Relaxed structures: P-62m Pd2Si(10-10) on P63/m Nb3Se4(10-10)

3 cells of Pd2Si(10-10) on 2 of Nb3Se4(10-10), with [0001] along [0001]; the film is strained by +3.8% and −0.6% in the plane and −1.8% along its normal. The learned potential PET-MAD placed the film on the substrate, for up to three pairs of terminations. DFT then relaxed up to 6 Å on each side of the interface, with the rest of the substrate held and the rest of the film rigid, and the same atoms of each slab alone.

The interface (24 Nb, 54 Pd, 32 Se and 27 Si atoms), relaxed in r2SCAN+rVV10:
137
Lattice="3.4696 0 0 0 20.1259 0 0 0 46.08" pbc="T T F"
Se 0.869 1.86 6.951
Se 0.869 11.923 6.951
Se 2.605 4.972 7.274
Se 2.605 15.035 7.274
Se 2.605 8.7 7.473
Se 2.605 18.763 7.473
Nb 0.871 6.86 8.028
Nb 0.871 16.923 8.028
Nb 2.603 1.245 8.742
Nb 2.603 11.308 8.742
Nb 0.866 3.576 8.88
Nb 0.866 13.639 8.88
Nb 2.603 7.922 9.997
Nb 2.603 17.985 9.997
Se 0.869 9.981 10.324
Se 0.869 20.044 10.324
Se 0.869 6.017 10.41
Se 0.869 16.08 10.41
Se 2.602 2.945 10.697
Se 2.602 13.008 10.697
Nb 2.602 0.666 12.299
Nb 2.602 10.729 12.299
Se 2.602 8.146 12.704
Se 2.602 18.209 12.704
Se 0.867 1.917 13.749
Se 0.867 11.98 13.749
Nb 0.867 9.397 14.154
Nb 0.867 19.46 14.154
Se 0.867 7.041 15.662
Se 0.867 17.104 15.662
Se 2.602 0 16.131
Se 2.602 10.063 16.131
Se 2.602 3.927 16.185
Se 2.602 13.99 16.185
Nb 0.867 2.046 16.543
Nb 0.867 12.108 16.543
Nb 2.602 6.411 17.471
Nb 2.602 16.474 17.471
Nb 0.869 8.706 17.647
Nb 0.866 18.726 17.729
Nb 2.606 3.007 18.625
Nb 2.595 13.024 18.61
Se 0.87 1.139 19.021
Se 0.861 11.153 18.968
Se 0.874 5.063 19.062
Se 0.859 15.063 19.067
Se 2.606 8.14 19.429
Se 2.599 18.077 19.541
Nb 2.617 5.948 20.974
Nb 2.583 15.594 21.103
Se 2.577 12.97 21.342
Se 2.605 3.349 21.646
Se 0.89 7.401 22.248
Se 0.847 16.922 22.457
Nb 0.879 4.85 22.911
Nb 0.838 14.112 22.871
Pd 2.549 2.27 24.084
Pd 2.495 8.841 24.262
Pd 2.562 15.888 24.268
Pd 0.815 18.429 24.513
Si 2.55 20.069 24.501
Si 2.517 6.372 24.63
Si 2.563 13.088 24.589
Pd 0.815 11.304 24.82
Pd 0.806 4.061 25.389
Pd 0.814 0.919 25.973
Pd 0.779 7.605 26.029
Pd 0.817 14.501 25.99
Si 2.562 9.834 26.346
Si 2.539 2.868 26.453
Si 2.546 16.5 26.482
Pd 2.547 18.884 26.73
Pd 2.545 12.257 26.816
Pd 2.534 5.521 26.86
Pd 2.543 1.376 28.247
Pd 2.533 8.196 28.204
Pd 0.806 10.429 28.175
Si 0.809 13.104 28.249
Pd 2.545 14.862 28.238
Pd 0.81 17.144 28.201
Si 0.809 19.762 28.223
Pd 0.805 3.665 28.331
Si 0.801 6.427 28.271
Pd 2.542 5.453 29.688
Pd 2.542 12.161 29.688
Pd 2.542 18.87 29.688
Si 2.539 3.017 30.059
Si 2.539 9.726 30.059
Si 2.539 16.434 30.059
Pd 0.807 0.909 30.421
Pd 0.807 7.618 30.421
Pd 0.807 14.327 30.421
Pd 0.807 4.265 31.549
Pd 0.807 10.974 31.549
Pd 0.807 17.683 31.549
Si 2.539 6.37 31.91
Si 2.539 13.079 31.91
Si 2.539 19.787 31.91
Pd 2.543 2.101 32.28
Pd 2.543 8.81 32.28
Pd 2.543 15.518 32.28
Pd 0.807 0.33 33.731
Si 0.808 3.009 33.732
Pd 2.542 4.778 33.733
Pd 0.807 7.039 33.731
Si 0.808 9.718 33.732
Pd 2.542 11.486 33.733
Pd 0.807 13.747 33.731
Si 0.808 16.427 33.732
Pd 2.542 18.195 33.733
Pd 2.541 2.101 35.185
Pd 2.541 8.809 35.185
Pd 2.541 15.518 35.185
Si 2.541 6.338 35.531
Si 2.541 13.046 35.531
Si 2.541 19.755 35.531
Pd 0.807 4.262 35.891
Pd 0.807 10.97 35.891
Pd 0.807 17.679 35.891
Pd 0.807 0.78 36.932
Pd 0.807 7.488 36.932
Pd 0.807 14.197 36.932
Si 2.541 2.929 37.415
Si 2.541 9.637 37.415
Si 2.541 16.346 37.415
Pd 2.542 5.404 37.783
Pd 2.542 12.113 37.783
Pd 2.542 18.822 37.783
Pd 0.805 3.573 38.904
Pd 0.805 10.281 38.904
Pd 0.805 16.99 38.904
Pd 2.542 1.236 39.158
Si 0.808 6.276 39.158
Pd 2.542 7.944 39.158
Si 0.808 12.985 39.158
Pd 2.542 14.653 39.158
Si 0.808 19.694 39.158

The strained slab of P-62m Pd2Si(10-10) alone (54 Pd and 27 Si atoms), relaxed in r2SCAN+rVV10:
81
Lattice="3.4696 0 0 0 20.1259 0 0 0 28" pbc="T T F"
Pd 2.542 8.67 6.55
Pd 2.54 2.221 6.57
Pd 2.542 15.871 6.606
Si 2.542 6.329 6.927
Si 2.542 19.949 6.897
Si 2.542 13.505 6.972
Pd 0.807 18.243 7.019
Pd 0.806 4.562 7.106
Pd 0.806 10.812 7.381
Pd 0.806 0.928 8.338
Pd 0.807 7.486 8.335
Pd 0.807 14.515 8.392
Si 2.541 9.748 8.646
Si 2.551 3.053 8.695
Si 2.54 16.549 8.765
Pd 2.542 12.294 9.018
Pd 2.541 18.914 9.12
Pd 2.542 5.414 9.155
Pd 2.542 1.483 10.527
Si 0.807 6.42 10.546
Pd 2.542 8.22 10.505
Pd 0.807 10.48 10.504
Si 0.807 13.128 10.522
Pd 0.807 17.168 10.549
Si 0.807 19.85 10.541
Pd 0.807 3.714 10.579
Pd 2.542 14.904 10.557
Pd 2.542 5.513 11.978
Pd 2.542 12.222 11.978
Pd 2.542 18.93 11.978
Si 2.54 3.078 12.35
Si 2.54 9.786 12.35
Si 2.54 16.495 12.35
Pd 0.807 0.97 12.712
Pd 0.807 7.678 12.712
Pd 0.807 14.387 12.712
Pd 0.808 4.326 13.84
Pd 0.808 11.034 13.84
Pd 0.808 17.743 13.84
Si 2.54 6.43 14.201
Si 2.54 13.139 14.201
Si 2.54 19.848 14.201
Pd 2.544 2.162 14.571
Pd 2.544 8.87 14.571
Pd 2.544 15.579 14.571
Pd 0.807 0.391 16.022
Si 0.809 3.07 16.023
Pd 2.543 4.838 16.024
Pd 0.807 7.099 16.022
Si 0.809 9.778 16.023
Pd 2.543 11.547 16.024
Pd 0.807 13.808 16.022
Si 0.809 16.487 16.023
Pd 2.543 18.256 16.024
Pd 2.542 2.161 17.476
Pd 2.542 8.87 17.476
Pd 2.542 15.579 17.476
Si 2.542 6.398 17.822
Si 2.542 13.107 17.822
Si 2.542 19.816 17.822
Pd 0.807 4.322 18.182
Pd 0.807 11.031 18.182
Pd 0.807 17.739 18.182
Pd 0.808 0.84 19.223
Pd 0.808 7.549 19.223
Pd 0.808 14.258 19.223
Si 2.541 2.989 19.706
Si 2.541 9.698 19.706
Si 2.541 16.407 19.706
Pd 2.543 5.465 20.074
Pd 2.543 12.174 20.074
Pd 2.543 18.882 20.074
Pd 0.805 3.633 21.195
Pd 0.805 10.342 21.195
Pd 0.805 17.051 21.195
Pd 2.542 1.296 21.449
Si 0.809 6.337 21.449
Pd 2.542 8.005 21.449
Si 0.809 13.046 21.449
Pd 2.542 14.714 21.449
Si 0.809 19.754 21.449

The interface (24 Nb, 54 Pd, 32 Se and 27 Si atoms), relaxed in r2SCAN+rVV10:
137
Lattice="3.4696 0 0 0 20.1259 0 0 0 46.08" pbc="T T F"
Se 0.869 1.86 6.778
Se 0.869 11.923 6.778
Se 2.605 4.972 7.101
Se 2.605 15.035 7.101
Se 2.605 8.7 7.3
Se 2.605 18.763 7.3
Nb 0.871 6.86 7.855
Nb 0.871 16.923 7.855
Nb 2.603 1.245 8.568
Nb 2.603 11.308 8.568
Nb 0.866 3.576 8.707
Nb 0.866 13.639 8.707
Nb 2.603 7.922 9.824
Nb 2.603 17.985 9.824
Se 0.869 6.017 10.237
Se 0.869 9.981 10.15
Se 0.869 16.08 10.237
Se 0.869 20.044 10.15
Se 2.602 2.945 10.524
Se 2.602 13.008 10.524
Nb 2.602 0.666 12.126
Nb 2.602 10.729 12.126
Se 2.602 8.146 12.531
Se 2.602 18.209 12.531
Se 0.867 1.917 13.576
Se 0.867 11.98 13.576
Nb 0.867 9.397 13.981
Nb 0.867 19.46 13.981
Se 0.867 7.041 15.489
Se 0.867 17.104 15.489
Se 2.602 0 15.958
Se 2.602 3.927 16.012
Se 2.602 10.063 15.958
Se 2.602 13.99 16.012
Nb 0.867 2.046 16.37
Nb 0.867 12.108 16.37
Nb 2.602 6.411 17.298
Nb 2.602 16.474 17.298
Nb 0.867 8.697 17.492
Nb 0.867 18.736 17.552
Nb 2.602 13.002 18.434
Nb 2.602 3.03 18.471
Se 0.867 1.153 18.847
Se 0.867 11.13 18.783
Se 0.867 15.032 18.818
Se 0.867 5.096 18.915
Se 2.602 8.119 19.29
Se 2.602 18.073 19.362
Nb 2.602 15.51 20.792
Nb 2.602 5.959 20.894
Se 2.6 12.909 21.174
Se 2.602 3.356 21.382
Se 0.867 16.777 22.196
Se 0.868 7.291 22.313
Nb 0.866 14.147 22.575
Nb 0.867 4.741 22.764
Pd 0.866 9.239 24.268
Pd 0.866 2.27 24.433
Si 2.601 10.893 24.566
Pd 0.866 15.937 24.606
Si 2.601 4.017 24.664
Pd 2.601 13.351 24.783
Pd 2.6 6.584 24.877
Si 2.601 17.597 24.896
Pd 2.601 19.992 24.968
Pd 0.866 11.499 26.244
Si 0.866 7.453 26.304
Si 0.866 0.735 26.386
Pd 0.866 4.787 26.364
Si 0.866 14.087 26.369
Pd 2.601 9.178 26.454
Pd 0.866 18.214 26.513
Pd 2.601 2.486 26.585
Pd 2.601 15.844 26.662
Pd 2.601 6.523 27.818
Pd 2.601 13.126 27.799
Pd 2.601 19.933 27.869
Si 2.601 10.752 28.241
Si 2.601 4.13 28.273
Si 2.601 17.531 28.314
Pd 0.866 8.595 28.627
Pd 0.866 1.827 28.704
Pd 0.866 15.151 28.741
Pd 0.867 5.298 29.722
Pd 0.867 12.007 29.722
Pd 0.867 18.716 29.722
Si 2.599 0.694 30.084
Si 2.599 7.403 30.084
Si 2.599 14.112 30.084
Pd 2.603 3.134 30.454
Pd 2.603 9.843 30.454
Pd 2.603 16.551 30.454
Pd 0.866 1.363 31.905
Si 0.867 4.042 31.906
Pd 2.602 5.811 31.907
Pd 0.866 8.072 31.905
Si 0.867 10.751 31.906
Pd 2.602 12.519 31.907
Pd 0.866 14.78 31.905
Si 0.867 17.46 31.906
Pd 2.602 19.228 31.907
Pd 2.601 3.131 33.357
Pd 2.601 9.84 33.357
Pd 2.601 16.549 33.357
Si 2.598 0.696 33.728
Si 2.598 7.404 33.728
Si 2.598 14.113 33.728
Pd 0.866 5.297 34.09
Pd 0.866 12.005 34.09
Pd 0.866 18.714 34.09
Pd 0.866 1.857 35.123
Pd 0.866 8.566 35.123
Pd 0.866 15.274 35.123
Si 2.602 4.091 35.537
Si 2.602 10.799 35.537
Si 2.602 17.508 35.537
Pd 2.601 6.5 35.952
Pd 2.601 13.209 35.952
Pd 2.601 19.917 35.952
Pd 2.6 2.428 37.236
Pd 2.6 9.136 37.236
Pd 2.6 15.845 37.236
Pd 0.864 4.79 37.382
Pd 0.864 11.498 37.382
Pd 0.864 18.207 37.382
Si 0.865 0.694 37.473
Si 0.865 7.403 37.473
Si 0.865 14.111 37.473
Pd 2.599 6.532 38.889
Pd 2.599 13.241 38.889
Pd 2.599 19.95 38.889
Si 2.599 4.086 39.079
Si 2.599 10.795 39.079
Si 2.599 17.504 39.079
Pd 0.864 2.448 39.347
Pd 0.864 9.157 39.347
Pd 0.864 15.865 39.347

The strained slab of P-62m Pd2Si(10-10) alone (54 Pd and 27 Si atoms), relaxed in r2SCAN+rVV10:
81
Lattice="3.4696 0 0 0 20.1259 0 0 0 28" pbc="T T F"
Pd 0.864 2.508 6.557
Pd 0.864 9.217 6.557
Pd 0.864 15.926 6.556
Si 2.599 4.132 6.831
Si 2.599 10.84 6.831
Si 2.599 17.55 6.83
Pd 2.599 6.557 7.04
Pd 2.599 13.265 7.039
Pd 2.599 19.975 7.039
Si 0.864 0.746 8.434
Si 0.864 7.455 8.434
Si 0.864 14.164 8.434
Pd 0.864 4.797 8.539
Pd 0.864 11.506 8.539
Pd 0.864 18.214 8.538
Pd 2.599 2.472 8.668
Pd 2.599 9.181 8.668
Pd 2.599 15.89 8.666
Pd 2.599 6.509 9.938
Pd 2.599 13.218 9.938
Pd 2.599 19.925 9.938
Si 2.599 4.108 10.382
Si 2.599 10.817 10.382
Si 2.6 17.525 10.382
Pd 0.864 1.835 10.785
Pd 0.864 8.544 10.785
Pd 0.864 15.254 10.784
Pd 0.865 5.312 11.819
Pd 0.865 12.021 11.819
Pd 0.865 18.73 11.819
Si 2.597 0.709 12.18
Si 2.597 7.417 12.18
Si 2.597 14.126 12.18
Pd 2.601 3.148 12.55
Pd 2.601 9.857 12.55
Pd 2.601 16.565 12.55
Pd 0.864 1.377 14.001
Si 0.866 4.056 14.002
Pd 2.6 5.825 14.003
Pd 0.864 8.086 14.001
Si 0.866 10.765 14.002
Pd 2.6 12.534 14.003
Pd 0.864 14.794 14.001
Si 0.866 17.474 14.002
Pd 2.6 19.242 14.003
Pd 2.599 3.145 15.453
Pd 2.599 9.854 15.453
Pd 2.599 16.563 15.453
Si 2.596 0.71 15.824
Si 2.596 7.418 15.824
Si 2.596 14.127 15.824
Pd 0.864 5.311 16.186
Pd 0.864 12.02 16.186
Pd 0.864 18.728 16.186
Pd 0.864 1.871 17.219
Pd 0.864 8.58 17.219
Pd 0.864 15.289 17.219
Si 2.6 4.105 17.634
Si 2.6 10.814 17.634
Si 2.6 17.522 17.634
Pd 2.599 6.514 18.048
Pd 2.599 13.223 18.048
Pd 2.599 19.932 18.048
Pd 2.599 2.442 19.332
Pd 2.599 9.15 19.332
Pd 2.599 15.859 19.332
Pd 0.863 4.804 19.478
Pd 0.863 11.513 19.478
Pd 0.863 18.221 19.478
Si 0.863 0.708 19.569
Si 0.863 7.417 19.569
Si 0.863 14.126 19.569
Pd 2.598 6.546 20.985
Pd 2.598 13.255 20.985
Pd 2.598 19.964 20.985
Si 2.597 4.101 21.175
Si 2.597 10.809 21.175
Si 2.597 17.518 21.175
Pd 0.862 2.462 21.443
Pd 0.862 9.171 21.443
Pd 0.862 15.88 21.443

The interface (24 Nb, 54 Pd, 32 Se and 27 Si atoms), relaxed in r2SCAN+rVV10:
137
Lattice="3.4696 0 0 0 20.1259 0 0 0 46.08" pbc="T T F"
Se 0.869 1.86 6.69
Se 0.869 11.923 6.69
Se 2.605 4.972 7.013
Se 2.605 15.035 7.013
Se 2.605 8.7 7.212
Se 2.605 18.763 7.212
Nb 0.871 6.86 7.766
Nb 0.871 16.923 7.766
Nb 2.603 1.245 8.48
Nb 2.603 11.308 8.48
Nb 0.866 3.576 8.619
Nb 0.866 13.639 8.619
Nb 2.603 7.922 9.736
Nb 2.603 17.985 9.736
Se 0.869 6.017 10.149
Se 0.869 9.981 10.062
Se 0.869 16.08 10.149
Se 0.869 20.044 10.062
Se 2.602 2.945 10.436
Se 2.602 13.008 10.436
Nb 2.602 0.666 12.037
Nb 2.602 10.729 12.037
Se 2.602 8.146 12.442
Se 2.602 18.209 12.442
Se 0.867 1.917 13.487
Se 0.867 11.98 13.487
Nb 0.867 9.397 13.892
Nb 0.867 19.46 13.892
Se 0.867 7.041 15.401
Se 0.867 17.104 15.401
Se 2.602 0 15.87
Se 2.602 3.927 15.923
Se 2.602 10.063 15.87
Se 2.602 13.99 15.923
Nb 0.867 2.046 16.282
Nb 0.867 12.108 16.282
Nb 2.602 6.411 17.209
Nb 2.602 16.474 17.209
Nb 0.867 8.697 17.403
Nb 0.867 18.734 17.468
Nb 2.602 13.002 18.348
Nb 2.603 3.023 18.38
Se 0.867 11.129 18.694
Se 0.867 15.032 18.737
Se 0.868 1.147 18.755
Se 0.868 5.092 18.821
Se 2.602 8.117 19.201
Se 2.602 18.067 19.279
Nb 2.602 15.52 20.713
Nb 2.603 5.947 20.798
Se 2.602 12.909 21.092
Se 2.603 3.334 21.261
Se 0.868 7.28 22.21
Se 0.867 16.757 22.167
Nb 0.867 14.158 22.482
Nb 0.869 4.704 22.643
Pd 0.871 9.139 24.257
Si 2.606 10.8 24.441
Pd 0.87 2.286 24.548
Si 2.605 4.004 24.515
Pd 0.871 15.801 24.632
Pd 2.606 6.826 24.74
Pd 2.606 13.377 24.683
Si 2.606 17.576 24.69
Pd 2.606 20.108 24.845
Pd 0.871 4.952 25.867
Pd 0.871 11.552 25.907
Pd 0.871 18.334 26.073
Si 0.871 7.451 26.243
Si 0.871 0.677 26.337
Si 0.871 14.043 26.302
Pd 2.606 9.385 26.568
Pd 2.606 2.894 26.779
Pd 2.606 16.227 26.81
Pd 2.606 6.096 27.793
Pd 2.605 12.8 27.751
Pd 2.606 19.585 27.842
Si 0.871 4.031 28.146
Si 0.874 10.669 28.152
Si 0.87 17.36 28.238
Pd 0.871 1.569 28.542
Pd 0.871 8.256 28.515
Pd 0.871 14.908 28.54
Si 2.606 0.622 29.981
Pd 2.605 3.301 29.98
Pd 0.871 5.562 29.982
Si 2.606 7.33 29.981
Pd 2.605 10.01 29.98
Pd 0.871 12.271 29.982
Si 2.606 14.039 29.981
Pd 2.605 16.718 29.98
Pd 0.871 18.979 29.982
Pd 0.87 1.533 31.432
Pd 0.87 8.242 31.432
Pd 0.87 14.95 31.432
Si 0.868 3.968 31.803
Si 0.868 10.677 31.803
Si 0.868 17.386 31.803
Pd 2.605 6.076 32.165
Pd 2.605 12.785 32.165
Pd 2.605 19.493 32.165
Pd 2.605 2.72 33.293
Pd 2.605 9.429 33.293
Pd 2.605 16.137 33.293
Si 0.868 0.616 33.654
Si 0.868 7.324 33.654
Si 0.868 14.033 33.654
Pd 0.872 4.884 34.025
Pd 0.872 11.593 34.025
Pd 0.872 18.302 34.025
Si 2.606 3.956 35.44
Pd 2.605 6.674 35.425
Si 2.606 10.665 35.44
Pd 2.605 13.382 35.425
Si 2.606 17.373 35.44
Pd 2.605 20.091 35.425
Pd 0.871 2.183 35.511
Pd 0.871 8.892 35.511
Pd 0.871 15.6 35.511
Pd 0.87 4.933 36.841
Pd 0.87 11.642 36.841
Pd 0.87 18.351 36.841
Si 0.874 0.617 37.364
Si 0.874 7.326 37.364
Si 0.874 14.035 37.364
Pd 2.603 2.849 37.672
Pd 2.603 9.558 37.672
Pd 2.603 16.267 37.672
Pd 2.607 6.014 38.742
Pd 2.607 12.723 38.742
Pd 2.607 19.431 38.742
Si 0.868 4.01 39.042
Si 0.868 10.719 39.042
Si 0.868 17.427 39.042
Pd 0.868 1.609 39.436
Pd 0.868 8.317 39.436
Pd 0.868 15.026 39.436

The strained slab of P-62m Pd2Si(10-10) alone (54 Pd and 27 Si atoms), relaxed in r2SCAN+rVV10:
81
Lattice="3.4696 0 0 0 20.1259 0 0 0 28" pbc="T T F"
Pd 0.871 2.428 6.532
Pd 0.871 9.142 6.526
Pd 0.871 15.847 6.526
Si 2.606 4.114 6.589
Si 2.606 10.826 6.587
Si 2.606 17.531 6.587
Pd 2.606 0.043 6.813
Pd 2.606 6.758 6.813
Pd 2.606 13.462 6.813
Pd 0.871 4.945 7.952
Pd 0.871 11.651 7.957
Pd 0.871 18.358 7.955
Si 0.871 0.728 8.284
Si 0.871 7.443 8.283
Si 0.871 14.149 8.284
Pd 2.606 2.88 8.774
Pd 2.606 9.579 8.767
Pd 2.606 16.288 8.767
Pd 2.606 6.138 9.809
Pd 2.606 12.849 9.809
Pd 2.606 19.555 9.809
Si 0.87 4.01 10.196
Si 0.87 10.716 10.197
Si 0.87 17.425 10.196
Pd 0.871 1.553 10.529
Pd 0.871 8.262 10.53
Pd 0.871 14.971 10.531
Si 2.606 0.646 11.986
Pd 2.605 3.325 11.985
Pd 0.871 5.586 11.987
Si 2.606 7.355 11.986
Pd 2.605 10.034 11.985
Pd 0.871 12.295 11.987
Si 2.606 14.063 11.986
Pd 2.605 16.743 11.985
Pd 0.871 19.003 11.987
Pd 0.87 1.557 13.437
Pd 0.87 8.266 13.437
Pd 0.87 14.974 13.437
Si 0.868 3.993 13.809
Si 0.868 10.701 13.809
Si 0.868 17.41 13.809
Pd 2.605 6.1 14.171
Pd 2.605 12.809 14.171
Pd 2.605 19.518 14.171
Pd 2.605 2.744 15.299
Pd 2.605 9.453 15.299
Pd 2.605 16.162 15.299
Si 0.868 0.64 15.66
Si 0.868 7.348 15.66
Si 0.868 14.057 15.66
Pd 0.872 4.909 16.03
Pd 0.872 11.617 16.03
Pd 0.872 18.326 16.03
Si 2.606 3.98 17.445
Pd 2.605 6.698 17.431
Si 2.606 10.689 17.445
Pd 2.605 13.406 17.431
Si 2.606 17.398 17.445
Pd 2.605 20.115 17.431
Pd 0.871 2.207 17.516
Pd 0.871 8.916 17.516
Pd 0.871 15.624 17.516
Pd 0.87 4.957 18.847
Pd 0.87 11.666 18.847
Pd 0.87 18.375 18.847
Si 0.874 0.642 19.369
Si 0.874 7.35 19.369
Si 0.874 14.059 19.369
Pd 2.603 2.873 19.678
Pd 2.603 9.582 19.678
Pd 2.603 16.291 19.678
Pd 2.607 6.038 20.747
Pd 2.607 12.747 20.747
Pd 2.607 19.455 20.747
Si 0.868 4.034 21.048
Si 0.868 10.743 21.048
Si 0.868 17.451 21.048
Pd 0.868 1.633 21.441
Pd 0.868 8.342 21.441
Pd 0.868 15.05 21.441
